Relaxed point defects in La3Mg5 (Cmmm)

Each is one defect in a periodic cell, named by the atoms that it adds and removes. Nearby atoms may have rearranged, and its site needn't be the most stable one. Unless it was free, the lattice is the bulk crystal's, which may come from another functional.

One Mg vacancy (La18Mg29), relaxed in r2SCAN:
47
Lattice="0 0 10.741 -11.9967 -5.5294 0 -23.9933 -22.1175 0" pbc="T T T"
La -35.934 -27.601 0
Mg -29.88 -24.827 0
Mg -27.992 -22.117 0
Mg -26.105 -19.408 0
La -20.051 -16.634 0
Mg -17.955 -13.919 0
La -15.996 -11.059 0
Mg -12.01 -10.987 0
Mg -9.997 -8.294 0
Mg -14.036 -8.199 0
Mg -7.984 -5.601 0
La -32.118 -25.036 2.517
La -23.867 -19.199 2.517
Mg -29.943 -22.142 2.647
Mg -26.041 -22.093 2.647
La -15.999 -13.98 2.74
La -19.953 -13.681 2.671
Mg -13.899 -11.106 2.702
La -12.038 -8.437 2.671
Mg -6.095 -5.483 2.702
La -3.995 -2.609 2.74
Mg -22.07 -16.489 2.77
Mg -9.921 -5.628 2.77
Mg -27.992 -22.117 5.371
La -24.033 -22.109 5.371
Mg -21.994 -19.353 5.371
Mg -25.829 -19.267 5.371
Mg -23.954 -16.579 5.371
La -19.955 -16.596 5.371
Mg -18.048 -13.787 5.371
La -15.996 -11.059 5.371
Mg -13.943 -8.331 5.371
Mg -9.997 -8.294 5.371
Mg -8.037 -5.538 5.371
Mg -6.162 -2.85 5.371
Mg -22.07 -16.489 7.971
La -15.999 -13.98 8.001
Mg -13.899 -11.106 8.039
Mg -9.921 -5.628 7.971
Mg -6.095 -5.483 8.039
La -3.995 -2.609 8.001
Mg -29.943 -22.142 8.094
Mg -26.041 -22.093 8.094
La -19.953 -13.681 8.07
La -12.038 -8.437 8.07
La -32.118 -25.036 8.224
La -23.867 -19.199 8.224

One interstitial H atom (HLa12Mg20), relaxed in r2SCAN with the lattice free:
33
Lattice="-7.9308 -0.0262 -5.3699 7.9539 0.0065 -5.402 -0.0236 -11.096 -0.0198" pbc="T T T"
Mg 0.039 -5.573 -10.723
Mg 2.036 -0.058 -8.16
Mg -2.044 -0.102 -8.098
La -3.981 -8.577 -8.045
La 4.068 -8.619 -7.96
La -0.011 -8.224 -8.004
Mg 1.951 -5.667 -8.032
Mg -1.938 -5.638 -8.031
La 0.009 -3.03 -8.045
La -3.978 -2.678 -8.015
La 3.954 -2.65 -8.044
La 7.784 -10.996 -5.486
La 0.008 -11.087 -5.45
Mg 5.963 -2.721 -5.352
Mg -3.968 -0.032 -5.377
Mg -5.932 -8.328 -5.289
Mg -2.04 -8.31 -5.326
Mg 2.003 -8.29 -5.348
Mg 5.976 -8.153 -5.288
Mg -0.022 -5.585 -5.343
La -3.997 -5.526 -5.339
La 3.95 -5.512 -5.338
Mg 1.941 -2.781 -5.334
Mg -5.997 -2.695 -5.331
Mg -1.962 -2.748 -5.329
Mg 3.883 -0.088 -5.345
Mg -2.019 -0.16 -2.803
Mg 1.92 -5.612 -2.668
Mg 2 -0.064 -2.673
La -0.044 -8.2 -2.644
Mg -1.963 -5.615 -2.638
La -0.012 -3.01 -2.646
H -1.735 -9.516 -1.51

One interstitial O atom (La24Mg40O), relaxed in r2SCAN with the lattice free:
65
Lattice="-7.8072 0.0161 10.7303 7.8432 -11.0865 0.0095 15.7787 -22.1264 21.5469" pbc="T T T"
Mg 5.866 -10.819 2.665
Mg 1.939 -5.288 2.682
Mg 9.728 -13.904 5.109
Mg 5.856 -8.285 5.088
Mg 3.983 -11.095 5.37
Mg 2.158 -8.259 5.627
Mg -1.857 -2.789 5.652
Mg 2.057 -5.79 8.028
Mg -1.866 -5.329 8.045
La 8.233 -14.056 8.107
Mg 5.922 -11.384 8.071
Mg 2.113 -10.831 8.081
La 4.338 -8.488 8.099
Mg 5.905 -13.937 10.481
Mg 2.029 -8.402 10.5
Mg 0.095 -5.561 10.737
La 11.814 -16.7 10.785
Mg 4.017 -11.129 10.771
La 7.89 -11.149 10.796
Mg -1.842 -8.351 10.958
Mg -5.779 -2.823 11.01
La 7.576 -14.017 13.437
Mg 2.036 -11.379 13.382
La 0.396 -8.149 13.447
Mg -1.855 -5.818 13.369
Mg 13.765 -21.906 13.523
La 11.493 -19.595 13.462
Mg 9.843 -16.349 13.477
La 4.31 -13.711 13.463
Mg 17.663 -24.876 15.893
Mg 13.701 -19.419 15.959
Mg 7.892 -16.569 16.135
La 4.048 -16.522 16.084
Mg 3.787 -11.162 16.071
La 0.05 -11.042 16.076
La 19.643 -27.661 16.196
Mg 9.868 -19.351 16.412
Mg 6.007 -13.716 16.417
O 14.118 -20.634 17.586
Mg 13.759 -22.317 18.779
Mg 9.842 -21.873 18.821
La 12.08 -19.563 18.834
La 7.571 -19.182 18.805
Mg 9.798 -16.847 18.846
Mg 5.983 -16.289 18.82
La 3.657 -13.622 18.785
La 16.078 -25.018 18.872
Mg 13.734 -24.967 21.258
Mg 9.777 -19.407 21.258
La 19.686 -27.77 21.515
La 15.81 -22.226 21.55
Mg 11.858 -22.123 21.496
Mg 7.913 -16.608 21.527
Mg 6.023 -19.424 21.817
Mg 2.122 -13.864 21.794
La 19.407 -30.612 24.174
La 15.438 -25.084 24.187
La 12.209 -24.74 24.244
Mg 9.939 -22.405 24.222
La 8.269 -19.214 24.25
Mg 5.995 -16.874 24.21
Mg 15.797 -27.727 26.913
La 7.952 -21.959 26.977
La 15.589 -30.325 29.542
La 11.593 -24.766 29.576

One interstitial C atom (CLa24Mg40), relaxed in r2SCAN with the lattice free:
65
Lattice="-7.7845 -0.0478 -10.7548 7.7535 11.0839 0.0701 -15.4381 -22.3561 -21.6998" pbc="T T T"
La -19.723 -19.689 -29.778
La -15.774 -14.194 -29.69
La -19.311 -16.88 -27.126
La -15.453 -11.351 -27.043
Mg -11.62 -11.326 -26.994
La -15.83 -19.457 -24.422
La -11.235 -8.776 -24.351
La -15.218 -14.301 -24.326
Mg -13.587 -11.039 -24.264
Mg -9.765 -5.519 -24.27
La -11.974 -13.994 -24.179
C -13.498 -15.51 -22.892
Mg -13.434 -8.433 -21.885
Mg -15.241 -16.671 -21.8
La -11.699 -16.684 -21.686
Mg -9.604 -2.864 -21.749
Mg -11.554 -11.261 -21.643
La -7.706 -11.203 -21.617
Mg -9.654 -8.365 -21.389
Mg -13.694 -13.945 -21.341
La -11.175 -13.845 -18.998
Mg -13.382 -11.459 -18.959
La -7.318 -8.295 -18.993
Mg -9.427 -5.848 -18.994
Mg -9.691 -10.924 -18.927
La -11.865 -8.526 -18.882
Mg -5.906 -5.322 -18.843
La -8.093 -2.881 -18.691
Mg -9.508 -8.483 -16.498
Mg -5.625 -2.903 -16.451
La -11.52 -5.721 -16.372
La -7.725 -0.163 -16.251
Mg -11.551 -11.189 -16.219
Mg -7.692 -5.65 -16.17
Mg -9.735 -14.019 -16
Mg -5.794 -8.49 -15.963
Mg -9.592 -11.421 -13.536
La -7.998 -8.207 -13.503
Mg -5.645 -5.944 -13.539
Mg -9.702 -5.364 -13.523
La -7.345 -3.089 -13.524
Mg -5.835 0.198 -13.475
La -3.506 2.503 -13.51
La -4.126 -2.643 -13.436
Mg -5.784 2.69 -11.113
Mg -1.788 8.237 -11.01
Mg -7.665 -5.621 -10.856
La -3.817 -5.542 -10.757
Mg -3.863 -0.034 -10.799
La -0.022 0.029 -10.695
Mg -5.851 -2.764 -10.504
Mg -1.992 2.792 -10.51
La -3.525 -2.669 -8.082
Mg -5.741 -0.281 -8.102
Mg -2.09 0.285 -8.073
La 0.366 2.832 -8.105
Mg -1.833 5.247 -8.112
Mg 1.837 5.766 -8.062
Mg -1.925 2.684 -5.69
Mg 1.991 8.193 -5.559
Mg -0.032 5.5 -5.352
Mg 1.917 2.726 -5.105
Mg -2.013 -2.838 -5.028
Mg 2.008 5.259 -2.765
Mg -1.888 -0.375 -2.743

One interstitial F atom (FLa24Mg40), relaxed in r2SCAN with the lattice free:
65
Lattice="-7.8448 0.0196 10.7379 7.8625 -11.0863 -0.0071 15.783 -22.1175 21.5039" pbc="T T T"
Mg 1.965 -2.829 0.272
Mg 5.875 -10.81 2.643
Mg 1.898 -5.296 2.673
Mg 9.726 -13.911 5.083
Mg 5.882 -8.279 5.079
Mg 3.963 -11.081 5.348
La 7.836 -11.067 5.341
Mg 2.075 -8.255 5.612
Mg -1.927 -2.788 5.651
Mg 2.027 -5.759 7.998
La 8.194 -14.044 8.078
Mg 5.886 -11.365 8.059
Mg 2.066 -10.812 8.052
La 4.288 -8.471 8.066
Mg -1.906 -5.329 8.065
Mg 5.891 -13.924 10.475
Mg 2.021 -8.372 10.498
La 11.784 -16.66 10.735
Mg 7.945 -16.632 10.719
Mg 3.965 -11.118 10.759
La 7.84 -11.118 10.785
Mg -1.889 -8.318 10.942
Mg 13.774 -19.418 11.048
La 7.585 -13.992 13.427
La 4.25 -13.706 13.431
Mg 1.967 -11.379 13.374
La 0.355 -8.126 13.427
Mg -1.884 -5.787 13.356
Mg 13.738 -21.908 13.517
La 11.467 -19.602 13.453
Mg 9.849 -16.336 13.459
Mg 17.721 -24.894 15.844
Mg 13.718 -19.346 15.854
La 4.012 -16.533 16.047
Mg 7.869 -16.555 16.109
Mg 3.719 -11.157 16.062
La 11.799 -16.591 16.185
Mg 9.815 -19.352 16.39
Mg 5.94 -13.692 16.382
F 14.039 -20.656 17.513
La 16.06 -24.998 18.806
Mg 13.727 -22.397 18.791
Mg 9.811 -21.865 18.808
La 12.003 -19.512 18.843
La 7.539 -19.17 18.796
Mg 9.749 -16.826 18.831
Mg 5.946 -16.279 18.789
La 3.61 -13.62 18.764
Mg 13.73 -24.935 21.206
Mg 9.742 -19.378 21.259
La 19.662 -27.744 21.469
La 15.786 -22.177 21.48
Mg 11.83 -22.1 21.467
Mg 7.84 -16.589 21.505
Mg 2.061 -13.82 21.764
La 19.425 -30.589 24.135
Mg 9.937 -22.375 24.145
La 15.4 -25.084 24.156
La 12.183 -24.709 24.19
La 8.188 -19.202 24.222
Mg 5.912 -16.862 24.183
Mg 15.761 -27.708 26.875
La 8.025 -22.034 26.865
La 15.609 -30.246 29.541
La 11.551 -24.744 29.552

One interstitial N atom (La24Mg40N), relaxed in r2SCAN with the lattice free:
65
Lattice="-7.7872 -0.0424 -10.7533 7.7778 11.0939 0.0506 -15.5075 -22.3208 -21.6419" pbc="T T T"
La -19.733 -19.707 -29.676
La -15.917 -14.119 -29.707
La -19.418 -16.844 -27.006
Mg -15.561 -16.822 -26.976
La -15.512 -11.286 -27.01
Mg -11.662 -11.253 -26.968
La -15.197 -14.261 -24.332
La -12.026 -13.867 -24.342
Mg -13.663 -11.009 -24.264
La -15.937 -19.521 -24.162
La -11.413 -8.705 -24.228
Mg -9.731 -5.474 -24.208
N -9.688 -9.917 -22.822
Mg -9.634 -2.871 -21.82
Mg -11.444 -11.082 -21.726
La -7.909 -11.067 -21.651
Mg -15.523 -16.793 -21.622
La -11.633 -16.726 -21.605
Mg -13.595 -13.931 -21.378
Mg -9.861 -8.41 -21.294
La -11.272 -13.779 -18.987
Mg -13.427 -11.38 -18.946
La -7.378 -8.251 -18.932
Mg -9.599 -5.869 -18.869
Mg -5.841 -5.348 -18.868
Mg -9.802 -10.837 -18.846
La -8.039 -2.969 -18.836
La -12.017 -8.448 -18.735
Mg -9.579 -8.41 -16.463
Mg -5.695 -2.895 -16.446
La -7.708 -0.141 -16.253
Mg -11.627 -11.164 -16.175
La -11.662 -5.681 -16.225
Mg -7.726 -5.609 -16.167
Mg -9.729 -14.001 -15.968
Mg -5.901 -8.437 -15.938
Mg -9.622 -11.447 -13.517
La -8.055 -8.16 -13.459
Mg -5.804 -5.838 -13.481
Mg -9.717 -5.302 -13.489
La -7.429 -2.966 -13.51
La -4.159 -2.644 -13.458
Mg -5.818 0.222 -13.458
La -3.495 2.518 -13.473
Mg -1.948 8.277 -11.084
Mg -5.782 -8.347 -11.005
Mg -5.722 2.715 -11.044
Mg -3.829 -0.049 -10.79
Mg -0.008 5.547 -10.755
La -3.934 -5.528 -10.738
La 0.039 -0.01 -10.72
Mg -5.884 -2.733 -10.521
Mg -1.969 2.767 -10.464
La -3.548 -2.661 -8.105
Mg -5.785 -0.278 -8.131
Mg -2.027 0.248 -8.079
La 0.322 2.907 -8.032
Mg -1.9 5.278 -8.047
Mg 1.812 5.842 -8.043
Mg 1.926 8.251 -5.667
Mg -1.926 2.675 -5.574
Mg -1.979 -2.833 -5.136
Mg 1.862 2.718 -5.002
Mg -1.967 -0.249 -2.746
Mg 1.935 5.185 -2.679

One interstitial Cl atom (ClLa24Mg40), relaxed in r2SCAN with the lattice free:
65
Lattice="-7.8737 0.0039 10.7953 7.8216 -11.117 -0.0425 15.6566 -22.1405 21.5158" pbc="T T T"
La 3.894 -5.535 0.096
La 0.276 -2.939 2.621
La 4.242 -8.464 2.658
La 7.817 -11.103 5.234
La 3.805 -5.596 5.322
Mg 3.957 -11.1 5.366
Mg 9.684 -13.922 5.557
Mg 9.779 -16.461 8.049
La 7.486 -14.176 8.042
La 3.649 -8.546 8.04
Mg 6.017 -10.82 8.056
La 0.312 -8.172 8.064
La -3.571 -2.535 8.108
Mg 9.637 -13.88 10.533
Mg 3.943 -11.096 10.739
La 15.626 -22.174 10.835
Mg -0.032 -5.591 10.766
La 0.051 -11.089 10.926
Mg 5.913 -13.896 11.039
Mg 2.039 -8.292 11.012
Mg 9.701 -16.928 13.406
Mg 5.981 -16.445 13.443
La 3.518 -13.841 13.384
Mg 2.099 -10.884 13.447
La -0.302 -8.233 13.425
La 12.066 -19.584 13.489
La 8.195 -13.993 13.492
Mg 5.714 -11.424 13.502
Mg 5.86 -14.241 15.76
Mg 9.709 -19.359 15.893
Mg 7.904 -16.64 16.16
Mg 3.588 -10.966 16.159
Mg -1.927 -8.264 16.424
Mg 13.65 -19.48 16.512
Cl 13.67 -23.412 17.269
Mg 17.766 -27.445 18.791
La 15.438 -25.181 18.752
Mg 5.756 -16.799 18.77
La 11.275 -19.595 18.881
La 8.11 -19.1 18.865
La 3.91 -13.63 18.878
Mg 1.682 -11.299 18.864
Mg 13.779 -21.723 19.102
Mg 5.811 -19.37 21.28
Mg 15.622 -27.688 21.447
Mg 11.645 -22.183 21.493
La 3.865 -16.568 21.543
Mg 13.679 -24.869 21.642
Mg 9.719 -19.363 21.843
Mg 17.414 -28.029 24.202
Mg 13.773 -27.504 24.15
La 11.424 -24.827 24.182
Mg 13.557 -22.416 24.187
Mg 9.947 -21.906 24.154
La 7.429 -19.336 24.302
Mg 17.62 -30.494 26.613
Mg 13.694 -24.944 26.627
La 8.003 -22.18 26.776
La 3.906 -16.632 26.849
Mg 15.573 -27.772 26.915
Mg 9.857 -24.948 27.198
Mg 13.567 -28.031 29.618
Mg 9.711 -22.413 29.642
Mg 13.631 -30.446 31.994
Mg 9.767 -24.886 31.983

One interstitial Ni atom (La24Mg40Ni), relaxed in r2SCAN with the lattice free:
65
Lattice="-7.8923 -0.0232 -10.6916 7.8973 -11.0516 -0.0274 15.7321 -22.0966 21.3767" pbc="T T T"
La 0.095 -11.088 -10.491
La -0.434 -8.198 -8.101
La -4.232 -2.623 -7.981
Mg 2.04 -10.799 -7.653
La 3.837 -16.357 -5.398
Mg -0.036 -5.538 -5.371
Mg 1.979 -13.384 -5.083
Ni 2.113 -10.481 -4.894
La 3.618 -8.7 -2.903
La 0.231 -8.27 -2.803
Mg 5.865 -16.906 -2.717
La 4.342 -13.612 -2.729
La -0.293 -3.038 -2.658
Mg 1.835 -11.459 -2.555
Mg 1.98 -13.849 -0.384
Mg 3.962 -11.102 -0.049
Mg -0.008 -5.605 -0.04
La 7.911 -22.15 0.082
La 3.985 -16.608 0.053
Mg 1.98 -8.318 0.103
Mg 5.95 -13.828 0.242
La 7.657 -19.252 2.642
La 3.582 -13.791 2.627
La 4.251 -8.44 2.568
Mg 1.919 -5.805 2.606
Mg 6.055 -16.379 2.673
La 8.23 -13.973 2.67
Mg 5.744 -11.389 2.682
Mg 2.119 -10.858 2.677
Mg 5.889 -13.806 5.029
Mg 9.973 -19.245 5.054
La 7.962 -22.044 5.281
La 3.918 -16.556 5.276
Mg 7.939 -16.55 5.334
Mg 11.756 -22.121 5.375
La 7.562 -10.897 5.443
Mg 6.019 -19.254 5.617
Mg 5.693 -8.08 5.555
Mg 13.746 -28.014 7.951
La 12.06 -24.798 7.958
La 8.278 -19.144 8.026
La 7.484 -14.068 7.992
Mg 9.777 -22.435 8.094
La 11.468 -19.552 8.06
Mg 9.887 -16.285 8.065
Mg 13.656 -21.951 8.21
Mg 13.808 -19.377 10.413
Mg 15.708 -27.657 10.639
La 11.831 -27.692 10.67
Mg 11.723 -22.13 10.793
Mg 13.723 -24.834 10.918
Mg 9.844 -19.323 11.023
La 16.122 -25.038 13.244
Mg 17.609 -27.982 13.321
Mg 13.796 -22.414 13.316
Mg 13.821 -27.367 13.374
La 12.158 -19.518 13.413
Mg 17.591 -30.188 15.642
Mg 13.96 -24.882 15.721
Mg 12.337 -22.197 16.005
Mg 17.638 -24.867 16.249
Mg 17.693 -27.534 18.672
Mg 14.007 -21.857 18.794
Mg 21.646 -30.454 20.954
Mg 17.71 -24.939 21.11

One interstitial P atom (La24Mg40P), relaxed in r2SCAN with the lattice free:
65
Lattice="-7.3239 0.0051 -10.7381 7.321 -11.8663 0.0045 14.562 -23.8015 21.547" pbc="T T T"
Mg 1.561 -9.941 -5.298
Mg -2.11 -3.376 -5.257
La -0.253 -8.261 -2.822
Mg 5.263 -17.223 -2.669
La 3.519 -14.13 -2.591
Mg 1.507 -11.416 -2.627
Mg 5.345 -15.446 -0.081
Mg 1.543 -9.374 -0.101
Mg 0.045 -6.019 -0.072
La 7.304 -12.408 0.018
Mg 3.647 -11.717 0.015
La 3.66 -6.474 -0.013
Mg 5.736 -9.312 0.078
Mg 2.018 -3.514 0.116
Mg 5.397 -17.427 2.541
La 3.864 -14.152 2.641
La 7.235 -14.799 2.692
Mg 5.761 -11.29 2.716
La 3.531 -8.855 2.662
Mg 2.066 -5.411 2.694
Mg 8.964 -23.4 2.765
La 7.427 -20.114 2.776
Mg 9.438 -27.167 5.307
La 3.965 -18.257 5.287
Mg 9.41 -15.337 5.325
Mg 10.89 -23.97 5.449
Mg 7.43 -17.708 5.42
La 7.259 -12.605 5.405
Mg 5.431 -9.693 5.354
La 3.679 -6.531 5.392
Mg 9.011 -21.416 5.483
Mg 5.293 -15.297 5.483
La 7.265 -20.088 8.1
Mg 9.368 -17.418 8.084
La 7.387 -14.878 8.125
Mg 5.581 -11.564 8.09
Mg 12.563 -29.209 8.15
La 10.795 -26.123 8.17
Mg 8.85 -23.273 8.152
La 10.95 -20.799 8.206
Mg 12.604 -27.329 10.748
La 10.948 -18.424 10.743
La 14.595 -24.321 10.808
Mg 10.911 -23.711 10.827
Mg 14.622 -29.764 10.883
Mg 8.85 -21.303 10.892
Mg 12.971 -21.321 10.889
Mg 9.317 -15.432 10.86
Mg 9.429 -17.252 13.438
Mg 16.222 -35.294 13.533
Mg 12.55 -29.322 13.506
La 14.514 -26.727 13.498
La 11.082 -26.071 13.469
Mg 13.029 -23.257 13.511
La 10.868 -20.817 13.655
La 14.718 -31.907 13.828
Mg 14.518 -29.32 16.197
La 14.601 -24.405 16.193
Mg 11.003 -23.901 16.203
Mg 13.059 -21.429 16.157
P 16.147 -31.302 16.636
La 18.167 -32.679 18.71
Mg 16.599 -29.419 18.696
La 14.705 -26.707 18.884
Mg 12.927 -23.366 18.868

One interstitial Be atom (BeLa24Mg40), relaxed in r2SCAN with the lattice free:
65
Lattice="-7.2802 -0.1661 -10.9172 7.2786 -11.8309 -0.1508 14.5588 -23.3286 21.5339" pbc="T T T"
Mg 1.515 -12.391 -8.443
Mg -1.969 -6.35 -8.282
La -0.021 -8.972 -8.233
La 0.016 -11.311 -5.666
La -3.638 -5.433 -5.567
Mg -1.94 -8.357 -5.452
Mg -3.638 -0.246 -5.53
La 3.641 -15.039 -3.381
Mg 1.571 -12.489 -3.068
Mg 5.259 -18.284 -2.959
Mg -1.567 -0.659 -2.918
La 3.641 -9.827 -2.774
La 0.029 -8.999 -2.764
Mg 2.078 -6.492 -2.802
La 0.059 -3.754 -2.81
Be 3.641 -12.78 -1.571
Mg 1.8 -14.178 -0.361
Mg 5.483 -14.179 -0.361
La 3.641 -17.174 -0.268
La 0.131 -11.258 -0.275
Mg 5.274 -20.197 -0.227
Mg 7.271 -17.765 -0.214
Mg 2.048 -8.303 -0.061
Mg 3.641 -11.325 0.386
La 7.097 -15.384 2.434
Mg 8.948 -23.954 2.47
La 7.303 -20.636 2.534
Mg 5.213 -18.185 2.48
La 3.641 -14.698 2.501
Mg 5.614 -12.123 2.621
Mg 1.973 -6.184 2.635
La 3.642 -9.269 2.855
Mg 8.996 -25.944 5.111
La 7.266 -22.976 5.101
Mg 8.733 -14.217 5.115
Mg 10.92 -23.497 5.229
Mg 5.26 -20.083 5.247
Mg 7.247 -17.609 5.202
La 3.641 -17.092 5.197
Mg 9.222 -20.021 5.315
Mg 5.566 -14.114 5.262
Mg 12.484 -29.987 7.815
Mg 8.879 -24.014 7.839
La 10.92 -26.546 7.921
La 10.921 -21.282 7.975
La 7.254 -20.664 8.003
Mg 9.303 -18.118 7.958
La 7.224 -15.419 7.957
Mg 5.684 -12.183 7.989
La 14.431 -34.753 10.341
La 10.92 -28.772 10.52
Mg 8.811 -25.899 10.549
Mg 13.03 -25.9 10.548
Mg 12.514 -31.798 10.555
Mg 10.921 -23.536 10.643
Mg 9.288 -20.031 10.69
Mg 7.291 -17.598 10.704
La 14.745 -27.048 13.201
Mg 13.047 -23.889 13.241
La 10.921 -26.349 13.29
La 10.921 -21.223 13.425
Mg 9.349 -18.019 13.397
Mg 13.109 -25.881 15.882
Mg 16.581 -31.747 16.014
Mg 14.595 -29.273 15.969

One interstitial B atom (BLa24Mg40), relaxed in r2SCAN with the lattice free:
65
Lattice="-7.3278 -0.032 -10.784 7.2874 -11.8443 0 14.5748 -23.6886 21.568" pbc="T T T"
Mg 1.649 -9.47 -5.379
Mg 3.647 -11.929 -5.33
Mg -2.086 -3.423 -5.322
Mg 5.204 -17.254 -2.669
Mg 1.538 -11.316 -2.696
La -0.093 -8.187 -2.745
La 3.52 -14.039 -2.395
Mg 5.315 -15.468 -0.005
B 2.341 -13.531 -0.005
Mg 3.654 -11.548 -0.005
Mg 5.766 -9.377 -0.005
Mg 1.521 -9.294 -0.005
La 3.654 -6.502 -0.005
Mg 0.026 -5.992 -0.005
Mg 2.031 -3.526 -0.005
La 0.031 -0.599 -0.005
La 3.52 -14.039 2.385
Mg 8.826 -23.16 2.685
La 7.194 -20.031 2.734
Mg 5.204 -17.254 2.658
La 7.342 -14.779 2.718
Mg 5.701 -11.379 2.684
La 3.662 -8.844 2.686
Mg 2.035 -5.502 2.705
Mg 5.201 -15.267 5.311
Mg 3.647 -11.929 5.319
Mg 8.936 -21.314 5.369
Mg 7.284 -17.654 5.395
La 7.34 -12.414 5.387
Mg 5.653 -9.494 5.369
La 3.683 -6.473 5.404
Mg 9.372 -15.306 5.471
La 10.942 -20.725 8.047
La 7.287 -20.055 8.035
Mg 12.509 -29.167 8.078
La 10.869 -26 8.084
Mg 8.887 -23.242 8.081
Mg 9.329 -17.338 8.103
La 7.283 -14.811 8.096
Mg 5.653 -11.432 8.067
Mg 14.484 -29.76 10.779
Mg 12.537 -27.236 10.779
Mg 10.936 -23.725 10.779
Mg 8.916 -21.311 10.779
Mg 12.94 -21.321 10.779
La 10.977 -18.477 10.779
Mg 9.184 -15.707 10.779
La 7.351 -12.415 10.779
Mg 16.174 -35.086 13.476
La 14.574 -31.9 13.523
Mg 12.509 -29.167 13.48
La 14.571 -26.655 13.461
La 10.869 -26 13.474
Mg 12.94 -23.277 13.491
La 10.942 -20.725 13.51
Mg 9.329 -17.338 13.454
Mg 16.66 -27.15 16.086
Mg 14.571 -29.498 16.162
La 14.627 -24.258 16.171
Mg 12.94 -21.338 16.188
La 10.971 -18.318 16.153
La 14.63 -26.624 18.839
La 18.237 -32.532 18.872
Mg 16.61 -29.191 18.853
Mg 12.989 -23.223 18.873
